Relaxed structures from a DFT study of these cases:
- an O vacancy near the interface of amorphous Al2O3 on bixbyite In2O3(001)
- an O vacancy with added F near the interface of amorphous Al2O3 on bixbyite In2O3(001)

They can include metastable forms and reference structures, such as a clean host or a free molecule. Learned potentials proposed many of the starting structures, and made any amorphous part.

A periodic cell (Al44FIn48O138, charge -1), relaxed in r2SCAN:
231
Lattice="10.1571 0 0 0 10.1571 0 0 0 26.5713" pbc="T T T"
O 6.498 4.052 0.106
O 1.957 4.514 0.243
O 3.887 9.469 0.324
In 2.676 7.77 0.955
In 7.88 2.701 1.117
In 0.091 4.96 1.085
In 7.605 7.765 1.144
In 0.212 9.835 1.062
In 5.29 0.577 1.24
In 2.713 2.795 1.221
In 5.354 5.448 1.265
O 9.318 1.246 2.067
O 1.208 6.44 2.131
O 6.309 9.105 2.121
O 4.206 4.038 2.213
O 4.009 6.795 2.334
O 1.723 9.169 2.387
O 3.656 1.34 2.5
O 8.747 4.141 2.47
O 6.799 6.352 2.518
O 9.077 8.664 2.456
O 6.512 1.748 2.604
O 1.371 3.643 2.654
In 7.824 0.127 3.335
In 2.666 5.231 3.331
In 0.472 7.756 3.65
In 10.011 2.664 3.681
In 5.521 7.781 3.688
In 4.928 2.682 3.752
In 2.672 0.152 3.976
In 7.797 5.235 4.056
O 8.79 1.271 4.832
O 1.387 1.704 4.834
O 6.46 3.694 4.801
O 9.101 6.811 4.804
O 3.989 8.721 4.753
O 6.784 9.193 4.847
O 3.663 4.111 4.907
O 1.708 6.33 4.868
O 4.123 1.317 5.182
O 9.23 4.036 5.232
O 6.319 6.44 5.229
O 1.236 9.1 5.176
In 0.162 0.49 6.22
In 7.826 2.715 6.213
In 5.226 4.894 6.241
In 0.149 5.566 6.242
In 2.652 7.731 6.192
In 7.735 7.791 6.215
In 2.755 2.634 6.298
In 5.179 9.998 6.278
O 6.531 1.328 7.056
O 1.28 4.024 7.207
O 4.093 6.41 7.177
O 9.185 9.109 7.168
O 1.647 1.253 7.589
O 9.147 1.748 7.641
O 6.795 4.104 7.554
O 8.705 6.358 7.552
O 1.305 6.785 7.649
O 6.379 8.756 7.63
O 3.531 9.029 7.558
O 4.027 3.74 7.698
F 4.218 1.19 7.782
In 7.771 0.183 8.377
In 2.671 5.245 8.441
In 5.533 2.652 8.746
In 4.831 7.775 8.736
In 0.498 2.708 8.775
In 9.947 7.789 8.76
In 2.733 0.212 9.082
In 7.741 5.241 9.088
O 6.395 6.832 9.837
O 6.774 1.282 9.924
O 9.102 3.675 9.878
O 1.317 8.773 9.893
O 8.71 9.227 9.929
O 1.691 4.151 10.011
O 3.615 6.39 9.979
O 4.022 1.833 10.142
O 6.346 4.069 10.303
O 9.169 6.449 10.332
O 4.089 9.184 10.315
O 1.255 1.38 10.368
In 7.757 2.722 11.265
In 0.118 4.902 11.304
In 5.234 5.613 11.277
In 7.704 7.813 11.261
In 2.673 7.854 11.288
In 0.117 10.012 11.285
In 5.178 0.558 11.358
In 2.641 2.711 11.412
O 4.128 4.08 12.224
O 6.27 9.153 12.246
O 1.219 6.451 12.346
O 9.172 1.386 12.377
O 8.732 4.131 12.646
O 6.786 6.392 12.61
O 9.079 8.785 12.633
O 6.424 1.832 12.664
O 4.013 6.919 12.69
O 1.667 9.209 12.678
O 1.337 3.689 12.798
O 3.598 1.333 12.94
In 7.675 0.146 13.426
In 2.729 5.315 13.395
In 0.381 7.766 13.789
In 9.965 2.745 13.923
In 4.91 2.769 13.873
In 5.505 7.776 13.929
In 7.859 5.336 14.146
In 2.548 0.072 14.306
O 3.832 4.307 14.843
O 8.909 7.008 14.882
O 6.969 8.992 14.896
O 4.141 9.041 15.039
O 1.045 1.431 15.104
O 6.705 3.591 15.095
O 8.665 1.144 15.213
O 5.771 1.267 15.237
O 9.325 4.187 15.348
O 6.108 6.181 15.266
O 2.108 6.307 15.259
O 1.085 8.917 15.461
Al 7.232 2.016 15.792
Al 7.983 8.093 15.955
Al 4.758 0.149 16.111
Al 10.116 0.197 16.104
O 3.323 1.167 16.316
Al 6.004 4.763 16.251
Al 3.039 4.958 16.297
O 1.591 3.891 16.436
Al 1.896 2.105 16.737
Al 0.045 4.801 16.725
Al 1.657 7.344 16.661
O 9.119 9.082 16.94
O 4.624 4.111 17.141
O 0.103 6.532 17.214
O 7.446 4.892 17.394
O 7.055 7.622 17.371
O 0.606 1.098 17.548
O 7.298 2.069 17.563
O 2.846 6.152 17.646
O 5.569 9.903 17.6
O 1.453 8.529 18.035
O 9.75 3.958 18.324
Al 7.987 3.491 18.406
Al 7.578 6.332 18.404
Al 9.855 8.144 18.366
O 2.436 2.787 18.483
Al 4.157 3.205 18.564
Al 5.845 8.307 18.585
Al 6.512 0.819 18.721
O 4.134 8.014 18.997
Al 0.747 0.713 19.279
O 5.007 1.822 19.386
Al 1.079 3.6 19.358
Al 3.36 6.238 19.398
O 6.192 6.597 19.4
Al 2.587 8.728 19.364
O 8.888 6.961 19.457
O 6.81 9.41 19.613
O 9.734 9.54 19.623
O 6.921 3.913 19.721
O 4.272 4.572 19.664
O 2.448 0.281 19.774
O 7.713 1.447 20.046
O 0.292 2.201 20.173
O 1.864 4.882 20.27
O 2.096 7.33 20.302
Al 5.935 5.317 20.595
Al 8.228 9.838 20.669
Al 3.931 1.022 20.774
Al 6.483 2.57 20.914
O 4.285 6.274 21.218
Al 8.56 6.788 21.259
Al 3.684 4.251 21.425
O 3.099 2.486 21.514
Al 9.257 2.273 21.563
Al 1.652 6.174 21.643
O 5.536 1.227 21.735
O 7.302 5.681 21.733
O 5.442 3.95 21.788
O 7.894 8.375 21.805
O 3.736 9.502 21.769
O 9.164 0.544 22.022
O 10.043 6.122 22.005
O 7.754 2.957 22.102
Al 3.987 7.728 22.199
O 0.145 3.396 22.503
O 2.496 4.685 22.703
Al 1.825 2.862 22.812
O 1.489 0.976 22.93
O 2.393 7.362 22.861
Al 6.932 4.243 23.084
Al 2.931 0.003 23.197
Al 0.005 0.083 23.4
Al 9.947 4.958 23.405
Al 6.943 8.296 23.35
Al 5.734 1.192 23.48
O 5.217 7.751 23.49
O 0.103 8.576 23.947
O 6.906 10.027 23.979
O 4.111 0.922 24.113
O 6.164 2.74 24.156
O 8.424 4.672 24.169
O 6.12 5.404 24.16
O 7.947 7.371 24.436
Al 1.752 7.713 24.544
O 1.664 3.148 24.589
O 0.851 5.876 24.554
O 2.489 9.362 24.65
O 9.498 1.065 24.777
Al 4.829 6.364 24.891
Al 2.331 4.874 25.132
O 4.113 4.59 25.293
Al 7.481 5.788 25.276
Al 7.932 0.363 25.375
O 3.134 6.815 25.436
Al 9.445 7.772 25.392
Al 0.477 2.259 25.573
Al 5.279 3.283 25.574
Al 3.235 0.48 25.745
O 6.017 6.742 26.283
O 0.88 8.071 26.311
O 8.612 9.154 26.298
O 4.232 2.017 26.413
O 1.602 1.175 26.513
O 6.944 1.193 26.501
O 9.592 3.238 26.542
O 8.791 6.345 26.541

A periodic cell (Al44FIn48O138, charge -1), relaxed in r2SCAN:
231
Lattice="10.1571 0 0 0 10.1571 0 0 0 26.5713" pbc="T T T"
O 6.491 4.045 0.102
O 1.955 4.505 0.226
O 3.883 9.475 0.328
In 2.675 7.771 0.944
In 7.869 2.7 1.11
In 0.093 4.954 1.068
In 7.602 7.758 1.133
In 0.209 9.836 1.058
In 5.279 0.584 1.246
In 2.705 2.797 1.227
In 5.346 5.441 1.256
O 9.305 1.247 2.07
O 1.209 6.438 2.114
O 6.305 9.104 2.112
O 4.199 4.036 2.209
O 4.008 6.799 2.325
O 9.072 8.664 2.448
O 1.724 9.176 2.377
O 3.654 1.344 2.536
O 8.734 4.144 2.453
O 6.792 6.349 2.508
O 6.488 1.754 2.61
O 1.35 3.654 2.637
In 7.812 0.13 3.307
In 2.654 5.238 3.329
In 0.483 7.752 3.629
In 9.98 2.686 3.675
In 5.509 7.781 3.661
In 4.893 2.687 3.781
In 2.647 0.167 3.992
In 7.799 5.233 4.042
O 3.992 8.739 4.746
O 8.715 1.288 4.836
O 1.346 1.716 4.792
O 6.447 3.696 4.798
O 9.1 6.817 4.782
O 6.785 9.2 4.838
O 3.63 4.12 4.889
O 1.728 6.367 4.866
O 9.209 4.043 5.228
O 6.326 6.461 5.204
O 1.229 9.09 5.15
O 4.085 1.335 5.285
In 0.094 0.457 6.154
In 7.774 2.717 6.231
In 5.242 4.944 6.202
In 0.161 5.597 6.214
In 2.66 7.804 6.23
In 7.75 7.779 6.211
In 5.227 9.971 6.216
In 2.678 2.653 6.317
O 6.331 1.37 7.18
O 1.244 4.055 7.174
O 4.09 6.476 7.173
O 9.157 9.107 7.162
O 1.606 1.026 7.443
O 6.863 4.145 7.547
O 8.744 6.371 7.546
O 9.095 1.738 7.619
O 4.188 3.759 7.553
O 1.343 6.822 7.641
O 6.414 8.752 7.618
O 3.663 9.23 7.553
In 7.762 0.173 8.401
In 2.693 5.198 8.438
In 0.481 2.687 8.751
F 2.596 2.667 8.757
In 5.588 2.713 8.784
In 4.856 7.803 8.751
In 9.965 7.794 8.758
In 2.683 0.234 9.099
In 7.788 5.249 9.091
O 6.425 6.837 9.832
O 6.854 1.282 9.95
O 9.124 3.66 9.877
O 3.664 6.38 9.948
O 1.334 8.765 9.894
O 8.734 9.215 9.936
O 4.171 1.686 10.072
O 1.66 4.364 10.113
O 6.384 4.072 10.31
O 9.177 6.456 10.335
O 4.079 9.145 10.323
O 1.229 1.366 10.39
In 2.681 2.745 11.257
In 7.8 2.701 11.28
In 0.102 4.923 11.347
In 5.257 5.617 11.271
In 2.677 7.812 11.284
In 7.73 7.797 11.273
In 0.128 9.992 11.315
In 5.223 0.496 11.379
O 4.147 4.045 12.167
O 6.298 9.114 12.265
O 9.193 1.368 12.408
O 1.224 6.453 12.385
O 6.805 6.37 12.617
O 6.453 1.809 12.669
O 8.746 4.117 12.66
O 4.026 6.88 12.685
O 9.093 8.768 12.655
O 1.683 9.189 12.678
O 1.379 3.641 12.784
O 3.619 1.318 12.876
In 7.695 0.131 13.449
In 2.732 5.267 13.371
In 4.917 2.742 13.841
In 0.402 7.756 13.817
In 10.011 2.733 13.922
In 5.511 7.748 13.936
In 7.874 5.319 14.161
In 2.571 0.079 14.275
O 3.856 4.287 14.819
O 8.919 6.991 14.897
O 6.972 8.974 14.907
O 4.153 9.04 15.02
O 1.068 1.411 15.107
O 6.723 3.579 15.089
O 8.684 1.124 15.23
O 5.79 1.255 15.226
O 9.35 4.169 15.35
O 6.114 6.167 15.274
O 2.134 6.288 15.258
O 1.113 8.905 15.471
Al 7.25 2.006 15.788
Al 7.994 8.081 15.961
Al 4.776 0.139 16.101
Al 10.137 0.179 16.108
Al 6.014 4.741 16.246
O 3.347 1.165 16.311
Al 3.062 4.947 16.28
O 1.616 3.875 16.432
Al 1.915 2.089 16.736
Al 0.071 4.786 16.724
Al 1.684 7.33 16.661
O 9.137 9.063 16.942
O 4.632 4.093 17.13
O 0.132 6.514 17.219
O 7.455 4.879 17.392
O 7.064 7.612 17.374
O 0.624 1.084 17.549
O 7.307 2.061 17.561
O 2.877 6.141 17.641
O 5.58 9.894 17.595
O 1.469 8.515 18.036
O 9.766 3.945 18.323
Al 8.001 3.481 18.404
Al 7.582 6.317 18.403
Al 9.873 8.123 18.364
O 2.447 2.773 18.487
Al 4.167 3.196 18.558
Al 5.857 8.302 18.582
Al 6.521 0.812 18.716
O 4.148 8.012 19.001
Al 0.756 0.698 19.278
O 5.019 1.816 19.386
Al 1.091 3.583 19.362
Al 3.394 6.238 19.39
O 6.196 6.586 19.4
Al 2.597 8.718 19.366
O 8.895 6.944 19.453
O 6.82 9.404 19.61
O 9.746 9.523 19.624
O 6.935 3.904 19.721
O 4.284 4.564 19.658
O 2.457 0.27 19.776
O 7.724 1.44 20.046
O 0.298 2.184 20.173
O 1.877 4.853 20.289
O 2.11 7.31 20.295
Al 5.942 5.303 20.594
Al 8.238 9.826 20.665
Al 3.936 1.013 20.772
Al 6.486 2.56 20.91
O 4.293 6.264 21.216
Al 8.564 6.777 21.254
Al 3.68 4.243 21.417
O 3.103 2.475 21.512
Al 9.255 2.261 21.556
Al 1.66 6.161 21.639
O 5.539 1.217 21.733
O 7.307 5.67 21.732
O 5.443 3.939 21.784
O 7.898 8.364 21.801
O 3.741 9.493 21.77
O 9.166 0.533 22.021
O 10.049 6.113 21.998
O 7.754 2.944 22.104
Al 3.991 7.719 22.195
O 0.146 3.386 22.496
O 2.506 4.674 22.716
Al 1.825 2.849 22.806
O 1.491 0.966 22.926
O 2.397 7.354 22.857
Al 6.933 4.233 23.081
Al 2.934 10.152 23.195
Al 6.945 8.29 23.344
Al 0.007 0.074 23.397
Al 9.948 4.949 23.398
Al 5.735 1.185 23.477
O 5.221 7.744 23.486
O 0.106 8.568 23.941
O 6.906 10.021 23.976
O 4.111 0.919 24.114
O 6.164 2.732 24.158
O 8.426 4.664 24.165
O 6.122 5.396 24.156
O 7.949 7.366 24.431
O 0.852 5.868 24.547
Al 1.754 7.706 24.54
O 1.663 3.132 24.583
O 2.49 9.357 24.65
O 9.498 1.056 24.775
Al 4.831 6.359 24.885
Al 2.332 4.859 25.112
O 4.113 4.587 25.288
Al 7.483 5.784 25.267
Al 7.929 0.358 25.372
O 3.138 6.816 25.433
Al 9.447 7.767 25.387
Al 0.474 2.253 25.57
Al 5.273 3.277 25.571
Al 3.231 0.478 25.744
O 6.019 6.737 26.279
O 0.879 8.068 26.305
O 8.611 9.148 26.294
O 4.224 2.015 26.42
O 1.598 1.172 26.517
O 6.941 1.183 26.505
O 9.584 3.229 26.537
O 8.792 6.339 26.535

A periodic cell (Al44FIn48O138, net moment 1 μB), relaxed in r2SCAN:
231
Lattice="10.1571 0 0 0 10.1571 0 0 0 26.5713" pbc="T T T"
O 6.69 4.12 0.056
O 2.107 4.521 0.144
O 3.894 9.329 0.307
In 0.18 4.932 1.015
In 2.621 7.713 0.988
In 0.205 9.788 1.071
In 7.952 2.705 1.175
In 2.755 2.76 1.176
In 5.305 5.407 1.185
In 7.62 7.712 1.183
In 5.249 0.489 1.296
O 9.32 1.218 2.054
O 1.21 6.399 2.118
O 6.325 9.071 2.126
O 4.259 3.965 2.184
O 3.994 6.736 2.312
O 1.716 9.127 2.395
O 3.65 1.293 2.508
O 8.822 4.148 2.471
O 6.762 6.288 2.493
O 9.086 8.632 2.461
O 6.526 1.711 2.574
O 1.406 3.616 2.578
In 2.692 5.188 3.331
In 7.839 0.105 3.356
In 10.053 2.667 3.684
In 0.483 7.724 3.667
In 5.524 7.731 3.69
In 4.952 2.649 3.758
In 2.676 0.126 3.993
In 7.812 5.216 4.043
O 3.997 8.689 4.732
O 8.82 1.265 4.819
O 1.411 1.703 4.829
O 6.486 3.67 4.79
O 9.108 6.792 4.8
O 6.79 9.163 4.838
O 3.688 4.087 4.892
O 1.724 6.305 4.853
O 4.138 1.293 5.184
O 9.256 4.024 5.226
O 6.34 6.416 5.222
O 1.247 9.086 5.179
In 0.18 0.485 6.226
In 7.851 2.708 6.215
In 5.249 4.879 6.242
In 2.671 7.712 6.193
In 7.75 7.776 6.219
In 2.78 2.62 6.309
In 0.165 5.551 6.251
In 5.198 9.983 6.283
O 6.554 1.316 7.039
O 1.306 4.017 7.212
O 4.115 6.4 7.172
O 9.2 9.102 7.16
O 3.553 9.026 7.545
O 1.668 1.248 7.586
O 9.171 1.746 7.64
O 6.819 4.099 7.553
O 8.727 6.351 7.55
O 1.325 6.778 7.644
O 6.4 8.746 7.625
O 4.049 3.736 7.691
F 4.247 1.186 7.794
In 7.788 0.181 8.373
In 2.695 5.242 8.448
In 4.85 7.774 8.736
In 0.517 2.71 8.781
In 5.556 2.658 8.752
In 9.97 7.792 8.758
In 2.754 0.216 9.082
In 7.761 5.246 9.093
O 6.418 6.839 9.833
O 6.801 1.294 9.912
O 9.129 3.689 9.881
O 1.339 8.783 9.884
O 8.733 9.233 9.922
O 1.712 4.159 10.023
O 3.638 6.394 9.983
O 4.042 1.857 10.153
O 6.363 4.079 10.311
O 9.196 6.459 10.33
O 4.11 9.194 10.306
O 1.281 1.392 10.367
In 5.206 0.57 11.341
In 7.792 2.738 11.263
In 0.15 4.924 11.316
In 5.263 5.631 11.286
In 7.728 7.821 11.259
In 2.691 7.868 11.285
In 0.136 10.025 11.278
In 2.656 2.728 11.426
O 6.293 9.17 12.231
O 4.139 4.111 12.261
O 9.208 1.41 12.376
O 1.251 6.473 12.353
O 6.449 1.844 12.639
O 6.814 6.403 12.608
O 9.097 8.802 12.629
O 8.774 4.151 12.658
O 4.035 6.951 12.691
O 1.685 9.233 12.671
O 1.39 3.723 12.845
O 3.607 1.377 12.956
In 7.703 0.174 13.411
In 2.769 5.358 13.433
In 4.949 2.811 13.836
In 0.397 7.788 13.787
In 9.988 2.773 13.937
In 5.518 7.822 13.916
In 7.9 5.362 14.162
In 2.535 0.112 14.299
O 4.065 4.519 14.913
O 8.943 7.029 14.899
O 6.973 9.04 14.874
O 6.72 3.637 15.036
O 4.143 9.112 15.037
O 1.05 1.461 15.131
O 8.667 1.178 15.206
O 5.772 1.346 15.217
O 2.091 6.322 15.269
O 6.2 6.283 15.277
O 9.349 4.195 15.391
O 1.092 8.948 15.457
Al 7.248 2.075 15.78
Al 7.945 8.094 15.926
Al 4.744 0.248 16.083
Al 10.101 0.217 16.111
Al 5.861 4.785 16.114
Al 3.078 5.027 16.335
O 3.32 1.245 16.368
O 1.646 3.942 16.447
Al 1.678 7.407 16.654
Al 1.872 2.144 16.779
Al 0.078 4.827 16.756
O 9.089 9.084 16.914
O 4.604 4.128 17.203
O 7.373 4.914 17.333
O 0.161 6.551 17.263
O 6.997 7.691 17.365
O 5.611 10.027 17.538
O 0.562 1.134 17.563
O 7.316 2.126 17.553
O 3.015 6.303 17.612
O 1.392 8.599 18.006
Al 9.793 8.13 18.328
Al 7.961 3.575 18.376
O 9.75 4.011 18.37
Al 7.376 6.328 18.352
Al 5.826 8.48 18.478
O 2.366 2.835 18.551
Al 4.095 3.238 18.607
Al 6.515 0.901 18.705
O 4.151 8.262 18.978
O 5.875 6.511 19.233
Al 0.682 0.722 19.289
Al 3.785 6.444 19.299
Al 2.53 8.772 19.309
O 4.977 1.857 19.399
O 8.697 6.952 19.416
Al 1.031 3.603 19.48
O 6.787 9.452 19.586
O 9.688 9.519 19.632
O 6.88 3.962 19.709
O 4.146 4.594 19.73
O 2.379 0.297 19.791
O 7.674 1.472 20.046
O 2.156 7.261 20.127
O 0.223 2.189 20.222
Al 5.846 5.294 20.604
O 1.754 4.716 20.659
Al 8.184 9.878 20.657
Al 3.891 1.013 20.765
Al 6.452 2.583 20.898
O 4.346 6.361 21.21
Al 8.435 6.811 21.219
Al 1.484 6.316 21.443
O 3.047 2.423 21.538
Al 3.569 4.218 21.489
Al 9.246 2.296 21.636
O 5.515 1.209 21.721
O 7.158 5.755 21.745
O 5.387 3.931 21.784
O 7.845 8.409 21.79
O 3.686 9.489 21.764
O 9.925 6.154 21.95
O 9.098 0.559 22.051
O 7.733 3.025 22.073
Al 3.936 7.739 22.189
O 0.157 3.381 22.617
O 2.296 7.3 22.74
Al 1.852 2.791 22.916
O 1.435 0.914 22.965
Al 6.805 4.224 23.083
O 2.784 4.454 23.077
Al 2.887 10.127 23.194
Al 6.951 8.327 23.342
Al 10.099 0.045 23.407
Al 9.852 4.97 23.38
Al 5.685 1.16 23.455
O 5.202 7.83 23.484
O 0.038 8.533 23.943
O 6.879 10.03 24
O 4.079 0.861 24.126
O 6.154 2.702 24.124
O 8.294 4.702 24.126
O 5.896 5.337 24.249
O 0.832 5.798 24.486
O 7.849 7.322 24.451
Al 1.696 7.587 24.485
O 2.51 9.219 24.607
O 1.717 2.977 24.687
O 9.464 1.028 24.801
Al 2.454 4.761 24.938
Al 4.895 6.663 24.866
O 3.165 6.641 25.237
Al 7.884 0.391 25.394
Al 7.406 5.686 25.372
Al 9.372 7.752 25.391
Al 0.487 2.156 25.603
O 4.275 4.355 25.59
Al 3.223 0.352 25.743
Al 5.531 2.993 25.737
O 6.004 6.796 26.301
O 0.868 7.98 26.274
O 8.556 9.162 26.313
O 6.858 1.37 26.408
O 1.6 1.043 26.533
O 4.262 1.859 26.459
O 9.653 3.211 26.546
O 8.778 6.319 26.534

A periodic cell (Al44FIn48O138, charge +1), relaxed in r2SCAN:
231
Lattice="10.1571 0 0 0 10.1571 0 0 0 26.5713" pbc="T T T"
O 6.649 4.098 0.035
O 2.086 4.517 0.149
O 3.895 9.358 0.301
In 2.633 7.716 0.937
In 0.141 4.931 1.022
In 7.917 2.684 1.139
In 0.199 9.776 1.066
In 2.736 2.735 1.182
In 5.302 5.401 1.183
In 7.612 7.705 1.175
In 5.275 0.498 1.258
O 9.31 1.212 2.061
O 1.192 6.398 2.099
O 6.316 9.061 2.133
O 4.242 3.956 2.154
O 3.986 6.743 2.287
O 1.717 9.111 2.39
O 3.66 1.281 2.508
O 8.78 4.132 2.461
O 6.759 6.278 2.497
O 9.08 8.626 2.468
O 6.517 1.71 2.586
O 1.372 3.612 2.565
In 7.83 0.099 3.338
In 2.666 5.212 3.278
In 4.935 2.641 3.738
In 9.991 2.666 3.664
In 0.487 7.725 3.662
In 5.517 7.71 3.669
In 2.677 0.102 3.972
In 7.805 5.204 4.05
O 4.005 8.669 4.739
O 8.757 1.264 4.847
O 1.355 1.679 4.772
O 6.467 3.648 4.803
O 3.662 4.113 4.799
O 1.736 6.331 4.846
O 9.107 6.789 4.798
O 6.792 9.158 4.843
O 4.108 1.279 5.206
O 9.234 4.016 5.247
O 6.333 6.408 5.223
O 1.257 9.092 5.193
In 0.158 0.48 6.215
In 2.678 2.67 6.152
In 7.788 2.693 6.242
In 5.23 4.86 6.206
In 0.178 5.571 6.237
In 2.685 7.747 6.218
In 7.758 7.759 6.221
In 5.24 9.961 6.203
O 6.359 1.352 7.166
O 1.319 4.046 7.201
O 4.12 6.399 7.193
O 9.181 9.117 7.168
O 4.082 3.518 7.426
O 1.718 1.266 7.547
O 3.648 9.206 7.522
O 9.138 1.733 7.631
O 6.819 4.134 7.583
O 8.752 6.36 7.557
O 1.349 6.815 7.631
O 6.415 8.741 7.621
In 7.752 0.182 8.399
In 2.76 5.22 8.45
In 0.535 2.713 8.749
In 5.579 2.775 8.804
In 4.856 7.819 8.754
In 9.982 7.804 8.756
In 2.7 0.195 9.092
In 7.82 5.257 9.113
F 4.32 4.334 9.694
O 6.406 6.834 9.84
O 6.822 1.331 9.932
O 4.041 1.723 9.923
O 9.199 3.683 9.874
O 3.525 6.608 9.938
O 1.323 8.829 9.879
O 8.722 9.236 9.93
O 1.701 4.178 9.996
O 9.224 6.474 10.34
O 4.114 9.216 10.325
O 1.296 1.42 10.354
O 6.606 4.11 10.44
In 5.249 5.607 11.239
In 5.239 0.57 11.317
In 7.89 2.711 11.301
In 2.754 2.769 11.317
In 0.192 4.936 11.324
In 7.738 7.809 11.272
In 2.679 7.91 11.327
In 0.138 10.046 11.281
O 6.313 9.161 12.225
O 4.192 4.079 12.295
O 9.252 1.405 12.403
O 1.268 6.481 12.38
O 6.484 1.817 12.634
O 6.821 6.393 12.621
O 9.111 8.8 12.63
O 8.854 4.153 12.68
O 4.056 6.919 12.672
O 1.682 9.259 12.673
O 1.462 3.708 12.809
O 3.657 1.365 12.856
In 7.72 0.165 13.425
In 2.798 5.341 13.445
In 4.985 2.787 13.832
In 0.41 7.793 13.802
In 10.063 2.788 13.941
In 5.529 7.812 13.894
In 7.93 5.342 14.162
In 2.567 0.138 14.275
O 4.11 4.514 14.929
O 8.951 7.024 14.898
O 6.982 9.018 14.874
O 6.748 3.624 15.03
O 4.165 9.119 14.996
O 1.081 1.456 15.124
O 8.697 1.153 15.21
O 5.814 1.327 15.206
O 2.125 6.312 15.274
O 6.216 6.268 15.27
O 9.373 4.182 15.398
O 1.118 8.945 15.456
Al 7.287 2.065 15.781
Al 7.964 8.088 15.934
Al 4.773 0.233 16.069
Al 10.126 0.202 16.111
Al 5.868 4.758 16.11
O 3.351 1.246 16.326
Al 3.102 5.016 16.346
O 1.669 3.929 16.441
Al 1.702 7.393 16.661
Al 1.902 2.134 16.782
Al 0.101 4.813 16.766
O 9.106 9.07 16.919
O 4.622 4.108 17.212
O 7.383 4.897 17.329
O 0.179 6.539 17.256
O 6.995 7.665 17.349
O 5.623 10.012 17.532
O 0.593 1.117 17.558
O 7.337 2.112 17.553
O 3.032 6.29 17.62
O 1.41 8.586 18.009
Al 9.812 8.117 18.335
Al 7.977 3.561 18.379
O 9.768 3.998 18.372
Al 7.385 6.31 18.351
O 2.386 2.821 18.548
Al 5.834 8.464 18.477
Al 4.115 3.226 18.619
Al 6.534 0.885 18.701
O 4.163 8.251 18.981
O 5.889 6.5 19.236
Al 0.697 0.707 19.289
Al 3.796 6.434 19.309
Al 2.544 8.762 19.317
O 4.997 1.843 19.405
O 8.707 6.941 19.409
Al 1.049 3.587 19.484
O 6.809 9.434 19.572
O 9.703 9.503 19.634
O 6.897 3.947 19.712
O 4.161 4.584 19.735
O 2.396 0.288 19.793
O 7.687 1.455 20.048
O 2.168 7.251 20.132
O 0.236 2.173 20.218
Al 5.856 5.278 20.604
O 1.768 4.705 20.659
Al 8.193 9.858 20.66
Al 3.905 1 20.772
Al 6.457 2.561 20.897
O 4.357 6.349 21.216
Al 8.444 6.802 21.217
Al 1.496 6.305 21.447
O 3.058 2.416 21.541
Al 3.579 4.21 21.492
Al 9.251 2.275 21.627
O 5.523 1.194 21.731
O 7.178 5.728 21.742
O 5.397 3.916 21.785
O 7.835 8.39 21.792
O 3.694 9.475 21.77
O 9.935 6.146 21.946
O 9.105 0.539 22.051
O 7.736 2.991 22.081
Al 3.946 7.726 22.202
O 0.158 3.372 22.605
O 2.304 7.289 22.75
Al 1.851 2.782 22.909
O 1.435 0.913 22.956
Al 6.824 4.202 23.072
O 2.782 4.454 23.077
Al 2.889 10.128 23.189
Al 6.937 8.301 23.349
Al 10.107 0.032 23.406
Al 9.856 4.959 23.368
Al 5.693 1.152 23.468
O 5.192 7.792 23.509
O 0.04 8.516 23.937
O 6.878 10.009 24.002
O 4.077 0.864 24.122
O 6.132 2.705 24.141
O 8.306 4.679 24.127
O 5.931 5.338 24.213
O 7.862 7.302 24.446
O 0.825 5.793 24.489
Al 1.69 7.61 24.48
O 2.485 9.247 24.611
O 1.706 2.978 24.684
O 9.469 1.004 24.809
Al 2.422 4.764 24.93
Al 4.859 6.588 24.886
O 3.13 6.702 25.283
Al 7.894 0.341 25.396
Al 7.413 5.682 25.358
Al 9.381 7.725 25.387
Al 0.479 2.148 25.598
O 4.212 4.479 25.588
Al 3.222 0.371 25.734
Al 5.402 3.117 25.677
O 6.008 6.772 26.292
O 0.857 7.987 26.278
O 8.568 9.118 26.314
O 4.255 1.898 26.439
O 1.598 1.056 26.546
O 6.9 1.261 26.465
O 9.647 3.209 26.544
O 8.775 6.295 26.538
